Relaxed structures from a DFT study of P on Sn's site in free-standing monolayer 1T-SnS2

They can include metastable forms and reference structures, such as a clean host or a free molecule. Learned potentials proposed many of the starting structures, and made any amorphous part.

A slab (PS72Sn35, charge -1), relaxed in r2SCAN+rVV10:
108
Lattice="21.931 0 0 -10.9655 18.9928 0 0 0 19" pbc="T T F"
S 10.967 4.212 7.935
S 9.131 7.391 7.935
S 12.801 7.39 7.937
S -3.652 10.553 7.949
S 3.651 10.554 7.948
S 0.001 16.878 7.948
S 5.399 1.03 8.028
S 9.118 1.046 7.953
S 12.815 1.046 7.957
S 16.531 1.03 8.036
S -0.001 4.215 8.046
S 3.591 4.161 8.029
S 7.282 4.204 7.956
S 14.65 4.204 7.962
S 18.338 4.161 8.035
S -1.816 7.378 7.977
S 1.814 7.378 7.975
S 5.464 7.373 7.953
S 16.467 7.372 7.958
S 0 10.548 7.952
S 7.313 10.575 7.955
S 10.966 10.584 7.96
S 14.618 10.574 7.956
S -5.484 13.732 7.976
S -1.83 13.718 7.951
S 1.831 13.719 7.953
S 5.484 13.733 7.978
S 9.157 13.801 8.034
S 12.772 13.801 8.033
S -7.316 16.885 8.044
S -3.669 16.875 7.974
S 3.669 16.875 7.979
S 7.315 16.886 8.05
S 1.681 0.971 8.113
S 20.248 0.97 8.116
S 10.964 17.048 8.115
P 0 0 9.37
Sn 9.128 3.161 9.403
Sn 12.803 3.161 9.408
Sn -3.638 6.315 9.448
Sn 3.638 6.315 9.442
Sn 7.301 6.324 9.403
Sn 10.965 6.331 9.39
Sn 14.629 6.324 9.409
Sn -5.48 9.498 9.413
Sn -1.829 9.492 9.421
Sn 1.829 9.492 9.42
Sn 5.48 9.498 9.41
Sn 9.139 9.507 9.406
Sn 12.792 9.507 9.407
Sn -7.316 12.684 9.445
Sn -3.66 12.663 9.42
Sn 0 12.662 9.411
Sn 3.66 12.663 9.422
Sn 7.315 12.684 9.447
Sn -1.831 15.831 9.419
Sn 1.831 15.83 9.422
Sn -3.678 18.986 9.441
Sn 0 18.989 9.41
Sn 3.677 18.986 9.448
Sn 5.452 3.148 9.458
Sn 16.479 3.147 9.466
Sn 0 6.321 9.477
Sn 10.965 12.697 9.463
Sn -5.491 15.832 9.475
Sn 5.491 15.832 9.48
Sn -1.764 3.131 9.581
Sn 1.765 3.131 9.578
Sn -9.137 15.899 9.579
Sn 9.136 15.899 9.582
Sn -7.372 18.955 9.577
Sn 7.372 18.955 9.584
S 7.322 2.118 10.894
S 10.964 2.114 10.866
S 14.608 2.118 10.901
S 5.496 5.282 10.894
S 9.142 5.278 10.86
S 12.787 5.278 10.863
S 16.435 5.283 10.901
S 7.313 8.438 10.865
S 10.965 8.435 10.862
S 14.617 8.439 10.868
S -3.664 8.454 10.887
S 0.001 8.463 10.9
S 3.664 8.452 10.884
S -5.477 11.593 10.886
S -1.827 11.608 10.879
S 1.826 11.607 10.879
S 5.477 11.592 10.886
S 9.138 11.591 10.899
S 12.792 11.592 10.899
S -3.637 14.762 10.899
S -0.001 14.771 10.879
S 3.636 14.761 10.903
S -1.814 17.94 10.883
S 1.811 17.939 10.887
S 3.665 2.116 10.977
S 18.267 2.116 10.984
S -1.844 5.321 10.956
S 1.846 5.321 10.953
S -7.28 14.735 10.954
S 7.28 14.733 10.957
S 10.966 14.761 10.982
S -5.434 17.931 10.952
S 5.434 17.93 10.959
S 0.001 2.217 11.062
S -9.045 17.885 11.062
S 9.046 17.884 11.065

A slab (PS72Sn35, charge -2, net moment 1 μB), relaxed in r2SCAN+rVV10:
108
Lattice="21.931 0 0 -10.9655 18.9928 0 0 0 19" pbc="T T F"
S 10.956 4.221 7.941
S 9.136 7.377 7.938
S 12.799 7.39 7.941
S -3.644 10.558 7.945
S -0.009 10.555 7.947
S 3.662 10.557 7.94
S 7.306 10.58 7.949
S -1.83 13.711 7.95
S 1.827 13.72 7.947
S 0.008 16.886 7.945
S 5.402 1.022 8.033
S 9.115 1.049 7.959
S 12.816 1.038 7.954
S 16.53 1.031 8.028
S 0.008 4.217 8.041
S 3.585 4.166 8.03
S 7.292 4.208 7.962
S 14.66 4.209 7.959
S 18.331 4.169 8.027
S -1.816 7.378 7.973
S 1.818 7.367 7.971
S 5.465 7.371 7.954
S 16.469 7.36 7.953
S 10.977 10.589 7.957
S 14.608 10.583 7.954
S -5.486 13.734 7.976
S 5.487 13.726 7.967
S 9.158 13.802 8.025
S 12.777 13.792 8.028
S -7.309 16.89 8.045
S -3.677 16.884 7.976
S 3.662 16.883 7.97
S 7.323 16.89 8.035
S 1.681 0.972 8.108
S 20.251 0.967 8.104
S 10.962 17.053 8.105
Sn 10.966 -0.001 9.414
P 21.928 -0.001 9.354
Sn 9.129 3.163 9.414
Sn 12.804 3.163 9.412
Sn -3.64 6.315 9.443
Sn 3.639 6.316 9.443
Sn 7.303 6.325 9.411
Sn 10.966 6.331 9.399
Sn 14.63 6.324 9.411
Sn -5.482 9.497 9.412
Sn -1.83 9.492 9.419
Sn 1.829 9.493 9.417
Sn 5.481 9.498 9.408
Sn 9.14 9.507 9.408
Sn 12.792 9.507 9.411
Sn -7.317 12.684 9.444
Sn -3.661 12.663 9.421
Sn -0.001 12.662 9.41
Sn 3.659 12.663 9.415
Sn 7.316 12.684 9.438
Sn -1.831 15.832 9.422
Sn 1.83 15.831 9.418
Sn -3.678 18.988 9.449
Sn 3.677 18.988 9.442
Sn 5.453 3.149 9.465
Sn 16.479 3.149 9.46
Sn 0 6.322 9.473
Sn 10.966 12.696 9.459
Sn -5.491 15.833 9.477
Sn 5.49 15.832 9.468
Sn -1.764 3.131 9.577
Sn 1.764 3.132 9.578
Sn -9.137 15.9 9.579
Sn 9.135 15.899 9.572
Sn -7.373 18.956 9.581
Sn 7.373 18.955 9.573
S 7.329 2.112 10.906
S 10.957 2.109 10.876
S 14.62 2.109 10.902
S 5.49 5.294 10.903
S 9.143 5.279 10.872
S 12.787 5.29 10.872
S 16.44 5.28 10.901
S -3.655 8.446 10.887
S 3.671 8.448 10.884
S 7.302 8.438 10.871
S 10.974 8.431 10.87
S 14.608 8.436 10.874
S -0.009 8.46 10.9
S -5.48 11.604 10.889
S -1.825 11.607 10.879
S 1.824 11.618 10.878
S 5.478 11.595 10.881
S 9.133 11.606 10.899
S 12.793 11.595 10.901
S 7.284 14.73 10.948
S -3.647 14.757 10.904
S 0.008 14.764 10.88
S 3.629 14.758 10.898
S -1.816 17.949 10.89
S 1.816 17.939 10.886
S 5.434 17.936 10.95
S 3.653 2.113 10.984
S 18.262 2.111 10.978
S -1.846 5.326 10.953
S 1.846 5.322 10.953
S -7.277 14.732 10.955
S 10.956 14.761 10.977
S -5.437 17.931 10.958
S 0.004 2.209 11.06
S -9.055 17.894 11.062
S 9.047 17.883 11.057

A slab (PS72Sn35, charge +2, net moment 1 μB), relaxed in HSE06:
108
Lattice="21.9573 0 0 -10.9787 19.0156 0 0 0 19" pbc="T T F"
S 1.868 1.023 7.762
S 20.349 1.038 7.863
S 18.198 4.237 7.89
S 5.486 1.03 8.044
S 9.169 1.056 8.036
S 0.026 4.143 8.025
S 3.691 4.225 7.954
S 7.355 4.25 7.99
S 10.995 4.248 8.024
S 14.627 4.219 8.024
S -1.827 7.367 8.048
S 5.488 7.416 8.036
S 12.8 7.449 8.04
S 16.445 7.43 8.031
S 9.157 7.454 8.04
S 12.838 1.047 8.073
S 1.813 7.359 8.059
S -0.014 10.54 8.093
S -3.676 10.57 8.093
S 3.641 10.555 8.097
S 7.32 10.63 8.116
S 14.608 10.644 8.104
S 10.964 10.672 8.118
S -1.848 13.72 8.109
S 1.816 13.714 8.12
S -5.515 13.762 8.147
S -3.668 16.89 8.105
S -0.004 16.884 8.086
S 16.573 0.97 8.197
S 5.474 13.744 8.18
S 12.759 13.905 8.215
S -7.318 16.918 8.186
S 3.658 16.88 8.156
S 9.14 13.931 8.299
S 7.29 16.894 8.309
S 11.031 17.343 8.281
P 0.143 0.335 8.679
Sn 19.986 3.241 9.209
Sn 1.929 3.14 9.364
Sn 5.559 3.192 9.419
Sn 7.384 0.002 9.511
Sn 9.177 3.192 9.468
Sn 12.799 3.186 9.494
Sn 16.422 3.158 9.47
Sn 0.002 6.335 9.517
Sn 3.673 6.333 9.474
Sn 7.338 6.369 9.466
Sn 10.98 6.372 9.478
Sn 14.618 6.362 9.47
Sn 18.266 6.373 9.455
Sn -1.842 9.502 9.532
Sn 1.817 9.49 9.54
Sn 5.478 9.505 9.532
Sn 9.149 9.547 9.537
Sn 16.445 9.537 9.529
Sn 12.792 9.553 9.528
Sn 0.004 19.014 9.512
Sn 3.623 12.648 9.584
Sn -7.333 12.724 9.603
Sn -3.663 12.671 9.572
Sn -0.017 12.66 9.559
Sn 7.278 12.674 9.64
Sn 10.962 12.749 9.63
Sn -5.444 15.839 9.616
Sn -1.822 15.837 9.553
Sn 1.792 15.829 9.572
Sn -7.164 18.977 9.614
Sn 3.609 18.998 9.584
Sn 5.399 15.804 9.676
Sn -9.101 15.952 9.741
Sn 7.197 18.87 9.882
Sn 8.962 15.869 9.96
S 0.305 1.162 10.571
S 3.666 2.145 10.87
S 7.33 2.139 10.915
S 10.981 2.133 10.942
S 18.474 2.166 10.88
S 1.801 5.145 10.902
S -1.829 5.161 10.85
S 5.491 5.265 10.898
S 9.15 5.3 10.919
S 12.815 5.304 10.93
S 16.491 5.263 10.897
S 14.65 2.138 10.974
S -3.665 8.417 10.96
S -0.016 8.399 10.982
S 3.634 8.388 10.966
S 7.314 8.447 10.959
S 10.979 8.471 10.963
S 14.633 8.456 10.955
S -5.495 11.624 11.018
S -1.839 11.589 11.007
S 1.795 11.576 11.014
S 5.438 11.564 11.036
S 9.141 11.643 11.05
S 12.801 11.664 11.032
S -3.634 14.784 11.037
S -0.026 14.774 11.017
S -1.813 17.975 10.983
S 1.773 17.965 11.011
S -7.281 14.836 11.11
S 3.573 14.75 11.069
S 11.005 14.917 11.124
S -5.386 17.984 11.051
S 7.16 14.694 11.215
S 5.305 17.936 11.176
S 8.979 17.929 11.238
S -8.937 18.083 11.175

A slab (PS72Sn35, charge +2, net moment 1 μB), relaxed in HSE06:
108
Lattice="21.9573 0 0 -10.9787 19.0156 0 0 0 19" pbc="T T F"
S 20.088 1.018 7.757
S 1.605 1.033 7.866
S 3.751 4.23 7.892
S 18.263 4.22 7.946
S 16.466 1.029 8.021
S 12.78 1.056 8.011
S -0.032 4.136 8.024
S 7.32 4.215 8.02
S 10.953 4.246 8.014
S 14.596 4.248 7.977
S 1.82 7.356 8.04
S 5.505 7.42 8.024
S 9.15 7.443 8.035
S 12.792 7.45 8.036
S 16.461 7.41 8.031
S 9.106 1.046 8.057
S -1.821 7.35 8.052
S -3.652 10.547 8.086
S 0.004 10.529 8.072
S 3.669 10.56 8.072
S 7.345 10.635 8.089
S 14.628 10.625 8.112
S 10.987 10.667 8.113
S -1.828 13.708 8.095
S 1.84 13.712 8.076
S 5.511 13.755 8.119
S -3.672 16.878 8.142
S -0.008 16.881 8.056
S 3.662 16.887 8.072
S 5.373 0.967 8.196
S -5.486 13.739 8.171
S 9.196 13.901 8.203
S 7.317 16.913 8.165
S 12.812 13.928 8.298
S -7.301 16.892 8.31
S 10.924 17.34 8.281
P -0.148 0.331 8.682
Sn 1.964 3.233 9.213
Sn 20.023 3.136 9.361
Sn 16.392 3.187 9.403
Sn 5.528 3.153 9.472
Sn 9.151 3.181 9.485
Sn 12.773 3.188 9.452
Sn -0.009 6.33 9.512
Sn 18.277 6.328 9.469
Sn 3.684 6.366 9.452
Sn 7.332 6.357 9.466
Sn 10.97 6.366 9.473
Sn 14.612 6.363 9.46
Sn -5.486 9.499 9.526
Sn -1.825 9.485 9.527
Sn 1.834 9.496 9.514
Sn 5.505 9.531 9.514
Sn 9.158 9.548 9.521
Sn 12.801 9.542 9.534
Sn 0.009 12.654 9.529
Sn 3.655 12.666 9.541
Sn -1.8 15.824 9.545
Sn 1.814 15.832 9.516
Sn -0.012 19.009 9.486
Sn 3.587 19.014 9.481
Sn -3.631 12.643 9.569
Sn -7.285 12.669 9.637
Sn 7.326 12.718 9.582
Sn 10.988 12.744 9.624
Sn 5.436 15.834 9.585
Sn -3.617 18.994 9.572
Sn 7.158 18.974 9.591
Sn -5.408 15.8 9.67
Sn 9.091 15.946 9.729
Sn -7.204 18.865 9.885
Sn -8.971 15.865 9.962
S -0.314 1.163 10.571
S 1.821 5.158 10.85
S 10.971 2.124 10.924
S 14.619 2.13 10.894
S 18.279 2.137 10.857
S 3.48 2.161 10.884
S -1.81 5.141 10.899
S 5.46 5.261 10.896
S 9.136 5.297 10.924
S 12.8 5.291 10.91
S 16.458 5.257 10.889
S 3.656 8.416 10.947
S 7.315 8.453 10.947
S 7.303 2.131 10.968
S -3.64 8.384 10.959
S 0.009 8.398 10.97
S 14.637 8.441 10.955
S 10.97 8.466 10.958
S -5.442 11.56 11.028
S -1.799 11.574 10.995
S 1.831 11.589 10.98
S 5.484 11.622 10.996
S 12.808 11.639 11.047
S 9.145 11.661 11.021
S 0.021 14.769 10.985
S 3.624 14.78 11.003
S -1.777 17.958 10.989
S 1.807 17.967 10.951
S 5.377 17.977 11.023
S -3.575 14.746 11.052
S 7.267 14.831 11.088
S 10.941 14.913 11.118
S -7.165 14.689 11.212
S -8.984 17.924 11.243
S -5.308 17.929 11.171
S 8.921 18.076 11.165

A slab (PS72Sn35, charge +1), relaxed in HSE06:
108
Lattice="21.9573 0 0 -10.9787 19.0156 0 0 0 19" pbc="T T F"
S 5.435 1.04 8.02
S 9.136 1.038 8.03
S 12.826 1.037 8.039
S 16.523 1.039 8.041
S 3.618 4.187 8.02
S 7.307 4.219 7.995
S 10.98 4.219 7.996
S 14.654 4.216 8.006
S 18.337 4.184 8.034
S 5.467 7.394 8.03
S 9.143 7.401 7.996
S 12.815 7.399 7.997
S 16.491 7.391 8.035
S 7.311 10.59 8.04
S 10.978 10.584 8.007
S 14.646 10.587 8.036
S 9.161 13.79 8.043
S 12.792 13.788 8.035
S 1.59 0.918 8.135
S 20.359 0.918 8.144
S -0.004 4.194 8.069
S -1.818 7.383 8.081
S 1.815 7.385 8.077
S -3.649 10.571 8.084
S 0 10.562 8.103
S 3.65 10.573 8.086
S -1.832 13.735 8.104
S 1.834 13.736 8.107
S -5.494 13.75 8.083
S 5.495 13.754 8.095
S -7.348 16.916 8.071
S -3.676 16.895 8.079
S 0.002 16.89 8.086
S 3.68 16.898 8.094
S 7.345 16.917 8.088
S 10.976 17.175 8.145
Sn 5.484 3.166 9.443
Sn 9.147 3.168 9.446
Sn 7.317 6.338 9.446
Sn 10.978 6.339 9.439
P 0.002 -0.002 9.499
Sn 3.627 0 9.49
Sn 7.303 0 9.492
Sn 10.979 0 9.5
Sn 14.654 0 9.51
Sn 18.332 0 9.512
Sn -1.812 3.139 9.501
Sn 1.812 3.141 9.491
Sn 12.81 3.168 9.452
Sn 16.473 3.166 9.463
Sn -3.651 6.324 9.5
Sn 0 6.332 9.537
Sn 3.651 6.325 9.491
Sn 14.64 6.338 9.451
Sn -5.49 9.508 9.5
Sn -1.83 9.505 9.548
Sn 1.83 9.505 9.547
Sn 5.489 9.508 9.501
Sn 9.148 9.51 9.453
Sn 12.809 9.51 9.451
Sn -7.327 12.691 9.502
Sn -3.662 12.678 9.549
Sn 7.327 12.691 9.512
Sn 10.978 12.684 9.464
Sn -5.494 15.85 9.54
Sn -1.832 15.848 9.547
Sn -9.165 15.875 9.503
Sn 9.164 15.876 9.514
Sn 0 12.677 9.558
Sn 3.662 12.678 9.554
Sn 1.831 15.848 9.554
Sn 5.494 15.85 9.558
S 0.004 1.844 10.858
S 3.634 2.098 10.914
S 7.299 2.119 10.907
S 10.976 2.126 10.914
S 14.654 2.121 10.923
S 18.327 2.1 10.932
S 5.484 5.262 10.907
S 9.145 5.28 10.891
S 12.81 5.282 10.895
S 16.472 5.266 10.919
S 7.329 8.443 10.914
S 14.627 8.445 10.915
S 10.979 8.453 10.895
S 9.163 11.631 10.924
S 12.796 11.632 10.92
S 10.982 14.822 10.933
S -9.381 18.099 10.858
S 9.388 18.097 10.867
S -1.814 5.228 10.967
S 1.817 5.227 10.96
S -3.668 8.429 10.964
S 0 8.433 10.993
S 3.667 8.427 10.961
S -5.512 11.625 10.965
S -1.836 11.617 11.001
S 1.834 11.616 11.003
S 5.51 11.622 10.971
S -7.358 14.831 10.969
S -3.675 14.799 10.995
S -0.002 14.797 11.003
S 3.671 14.797 11.005
S 7.359 14.829 10.983
S -5.544 17.977 10.961
S -1.847 17.978 10.961
S 1.841 17.978 10.97
S 5.543 17.976 10.982

A slab (PS72Sn35, charge +1), relaxed in HSE06:
108
Lattice="21.9573 0 0 -10.9787 19.0156 0 0 0 19" pbc="T T F"
S 1.732 1.028 7.765
S 20.188 1.024 7.778
S -0.014 4.21 7.913
S 3.699 4.203 7.924
S 18.236 4.207 7.928
S 9.129 1.043 8.028
S 12.811 1.044 8.029
S 7.321 4.215 8.001
S 10.97 4.238 8.013
S 14.617 4.218 8.005
S -1.85 7.369 7.995
S 1.827 7.367 7.991
S 5.496 7.406 8.01
S 9.149 7.442 8.036
S 12.791 7.442 8.039
S 16.442 7.408 8.017
S -0.011 10.532 8.032
S 3.659 10.553 8.05
S -0.01 16.874 8.039
S 5.402 0.965 8.144
S 16.536 0.97 8.14
S -3.679 10.554 8.056
S 7.335 10.633 8.101
S 14.606 10.633 8.107
S 10.97 10.678 8.13
S -5.51 13.742 8.147
S -1.846 13.705 8.065
S 1.826 13.706 8.062
S 5.492 13.744 8.14
S -3.677 16.871 8.106
S 3.659 16.872 8.102
S 9.168 13.94 8.294
S 12.775 13.939 8.298
S -7.311 16.901 8.278
S 7.292 16.901 8.269
S 10.967 17.398 8.378
P -0.013 0.412 8.668
Sn 1.856 3.146 9.269
Sn 20.077 3.15 9.275
Sn 5.506 3.15 9.445
Sn 16.432 3.151 9.449
Sn -0.011 6.316 9.422
Sn 3.658 6.318 9.426
Sn 18.278 6.319 9.433
Sn 9.15 3.176 9.464
Sn 12.789 3.176 9.466
Sn 7.321 6.347 9.455
Sn 14.616 6.347 9.46
Sn 10.969 6.359 9.47
Sn -1.839 9.479 9.479
Sn 1.821 9.478 9.475
Sn 5.483 9.503 9.501
Sn 9.148 9.544 9.529
Sn 12.79 9.544 9.533
Sn 16.456 9.503 9.509
Sn -3.654 12.646 9.539
Sn -0.009 12.645 9.497
Sn 3.637 12.647 9.533
Sn -1.817 15.822 9.515
Sn 1.801 15.823 9.512
Sn -3.618 18.997 9.528
Sn -0.008 19.002 9.473
Sn 3.603 18.997 9.527
Sn -7.316 12.696 9.625
Sn 7.298 12.698 9.619
Sn -5.433 15.81 9.638
Sn 5.418 15.813 9.634
Sn 10.969 12.762 9.659
Sn -7.197 18.892 9.838
Sn 7.186 18.897 9.824
Sn -9.029 15.935 9.926
Sn 9.013 15.939 9.917
S -0.01 1.572 10.449
S -1.805 5.158 10.831
S 1.786 5.155 10.826
S 7.315 2.127 10.929
S 10.969 2.117 10.914
S 14.623 2.126 10.931
S 3.568 2.166 10.873
S 18.368 2.166 10.877
S 5.465 5.26 10.881
S 9.136 5.289 10.911
S 12.8 5.289 10.914
S 16.471 5.261 10.887
S -3.649 8.387 10.922
S -0.008 8.383 10.909
S 3.631 8.386 10.916
S 7.304 8.439 10.939
S 14.633 8.439 10.946
S 10.968 8.456 10.958
S -5.462 11.573 11.004
S -1.819 11.567 10.956
S 1.804 11.567 10.952
S 5.443 11.571 10.997
S 9.132 11.635 11.045
S 12.804 11.635 11.049
S -3.595 14.746 11.018
S 3.58 14.747 11.013
S -0.008 14.756 10.961
S -1.79 17.953 10.957
S 1.773 17.953 10.956
S -5.304 17.934 11.126
S 5.292 17.937 11.118
S -7.199 14.727 11.174
S 7.183 14.727 11.168
S 10.968 14.897 11.169
S -8.964 17.987 11.235
S 8.941 17.986 11.233

A slab (PS72Sn35, net moment 1 μB), relaxed in HSE06:
108
Lattice="21.9573 0 0 -10.9787 19.0156 0 0 0 19" pbc="T T F"
S 5.446 1.044 8.048
S 9.137 1.047 8.046
S 12.819 1.047 8.043
S 16.512 1.045 8.042
S 3.628 4.194 8.046
S 7.308 4.219 8.032
S 10.978 4.221 8.029
S 14.649 4.22 8.029
S 18.33 4.194 8.044
S 5.476 7.389 8.045
S 9.145 7.397 8.03
S 12.813 7.398 8.03
S 16.482 7.391 8.046
S 7.317 10.578 8.045
S 10.979 10.576 8.033
S 14.641 10.579 8.049
S 9.161 13.775 8.045
S 12.798 13.776 8.049
S 1.681 0.97 8.103
S 20.279 0.969 8.102
S 0 4.21 8.061
S -1.822 7.388 8.065
S 1.821 7.387 8.064
S -3.656 10.567 8.067
S -0.001 10.562 8.073
S 3.655 10.566 8.063
S -5.492 13.744 8.069
S -1.833 13.734 8.075
S 1.831 13.734 8.072
S 5.492 13.744 8.063
S -7.332 16.909 8.064
S -3.671 16.898 8.068
S -0.001 16.897 8.064
S 3.67 16.899 8.062
S 7.333 16.91 8.059
S 10.979 17.075 8.103
Sn 7.295 -0.001 9.502
Sn 10.979 0 9.498
Sn 14.662 -0.001 9.496
P 21.956 -0.001 9.489
Sn -1.799 3.121 9.504
Sn 1.8 3.12 9.504
Sn 5.475 3.16 9.481
Sn 9.144 3.166 9.479
Sn 12.814 3.166 9.477
Sn 16.483 3.161 9.477
Sn -3.647 6.318 9.499
Sn 0 6.322 9.52
Sn 3.648 6.318 9.5
Sn 7.314 6.335 9.479
Sn 10.979 6.338 9.474
Sn 14.644 6.335 9.478
Sn -5.489 9.508 9.501
Sn -1.83 9.502 9.521
Sn 1.83 9.502 9.519
Sn 5.489 9.507 9.499
Sn 9.149 9.513 9.48
Sn 12.809 9.514 9.481
Sn -7.33 12.697 9.504
Sn -3.665 12.68 9.523
Sn 0 12.677 9.525
Sn 3.664 12.68 9.518
Sn 7.33 12.697 9.499
Sn 10.979 12.694 9.482
Sn -1.835 15.849 9.522
Sn 1.835 15.849 9.518
Sn -9.176 15.896 9.506
Sn -5.503 15.854 9.525
Sn 5.503 15.854 9.518
Sn 9.176 15.895 9.502
Sn -7.377 19.014 9.506
Sn 7.375 19.013 9.502
S -0.001 1.95 10.901
S 3.646 2.105 10.943
S 7.309 2.116 10.936
S 10.98 2.118 10.933
S 14.65 2.115 10.931
S 18.311 2.104 10.939
S 5.487 5.271 10.935
S 9.148 5.281 10.926
S 12.811 5.28 10.925
S 16.471 5.27 10.933
S 7.323 8.449 10.934
S 14.634 8.448 10.935
S 10.978 8.453 10.927
S 9.156 11.629 10.935
S 12.8 11.628 10.938
S 10.977 14.806 10.943
S -9.291 18.041 10.902
S 9.291 18.041 10.899
S -1.82 5.245 10.957
S 1.819 5.244 10.957
S -3.662 8.437 10.954
S 0 8.441 10.968
S 3.663 8.438 10.952
S -5.502 11.624 10.957
S -1.833 11.618 10.971
S 1.834 11.618 10.968
S 5.502 11.625 10.952
S -7.347 14.818 10.961
S -3.668 14.795 10.971
S 0.001 14.794 10.969
S 3.669 14.795 10.966
S 7.346 14.818 10.955
S -5.528 17.97 10.96
S -1.839 17.969 10.954
S 1.841 17.968 10.951
S 5.527 17.969 10.954

A slab (PS72Sn35, net moment 1 μB), relaxed in HSE06:
108
Lattice="21.9573 0 0 -10.9787 19.0156 0 0 0 19" pbc="T T F"
S 20.23 0.89 7.783
S 1.771 0.968 7.755
S 0.067 4.249 7.86
S 3.698 4.201 7.904
S 18.195 4.247 7.918
S -1.846 7.39 7.932
S 9.143 1.055 7.984
S 12.823 1.05 8
S 7.33 4.228 7.97
S 10.973 4.247 7.989
S 14.622 4.225 7.994
S 1.842 7.384 7.957
S 5.497 7.412 7.991
S 9.149 7.447 8.016
S 12.79 7.447 8.01
S 16.439 7.42 7.974
S -3.669 10.574 7.977
S 0.006 10.556 7.969
S 3.677 10.571 8.02
S 14.601 10.643 8.048
S -1.827 13.722 7.996
S 1.848 13.722 8.02
S -3.66 16.879 8.038
S 0.013 16.888 7.992
S 5.42 0.975 8.078
S 16.544 0.986 8.122
S 7.337 10.64 8.084
S 10.969 10.68 8.102
S -5.501 13.753 8.069
S 5.509 13.757 8.123
S 3.678 16.884 8.075
S 12.773 13.93 8.244
S -7.294 16.899 8.205
S 9.173 13.939 8.278
S 7.321 16.912 8.265
S 11.025 17.321 8.405
P 0.026 0.369 8.689
Sn 1.838 3.137 9.252
Sn 20.075 3.173 9.301
Sn 5.502 3.152 9.403
Sn 9.152 3.182 9.431
Sn 12.797 3.185 9.444
Sn -0.013 6.316 9.373
Sn 3.65 6.315 9.405
Sn 7.319 6.35 9.434
Sn 18.285 6.338 9.399
Sn 10.973 6.366 9.448
Sn 14.625 6.357 9.436
Sn -5.496 9.52 9.442
Sn -1.832 9.488 9.403
Sn 1.826 9.487 9.431
Sn 0.002 12.657 9.437
Sn 0.005 19.013 9.432
Sn 16.448 3.164 9.455
Sn 5.484 9.507 9.482
Sn 9.151 9.549 9.51
Sn 12.796 9.551 9.495
Sn -3.647 12.658 9.458
Sn 3.65 12.661 9.504
Sn -1.807 15.834 9.45
Sn 1.818 15.837 9.474
Sn -3.616 19.003 9.465
Sn 3.629 19.013 9.501
Sn -7.309 12.708 9.558
Sn 7.309 12.707 9.605
Sn 10.979 12.766 9.634
Sn -5.431 15.822 9.568
Sn 5.442 15.834 9.618
Sn -7.215 18.902 9.751
Sn 7.231 18.934 9.81
Sn -9.039 15.947 9.86
Sn 9.042 15.949 9.911
S 0.105 1.477 10.462
S 3.587 2.159 10.832
S 1.791 5.171 10.804
S -1.825 5.299 10.832
S -0.005 8.408 10.847
S 7.321 2.128 10.882
S 10.965 2.123 10.881
S 14.61 2.138 10.913
S 18.271 2.149 10.938
S 5.47 5.266 10.855
S 9.138 5.294 10.886
S 12.796 5.307 10.892
S 16.463 5.299 10.873
S -3.653 8.431 10.859
S 3.637 8.396 10.887
S 7.307 8.443 10.919
S 10.974 8.464 10.931
S 14.635 8.462 10.902
S -5.453 11.591 10.93
S -1.816 11.583 10.882
S 1.807 11.583 10.906
S -3.589 14.754 10.944
S -0.002 14.765 10.905
S -1.784 17.959 10.9
S 1.785 17.961 10.919
S 5.449 11.579 10.975
S 9.142 11.634 11.026
S 12.82 11.638 11.005
S 3.588 14.756 10.983
S -5.3 17.944 11.045
S -7.188 14.722 11.1
S 5.313 17.944 11.089
S 7.199 14.728 11.154
S 10.988 14.874 11.154
S -8.885 17.943 11.236
S 8.956 17.98 11.245
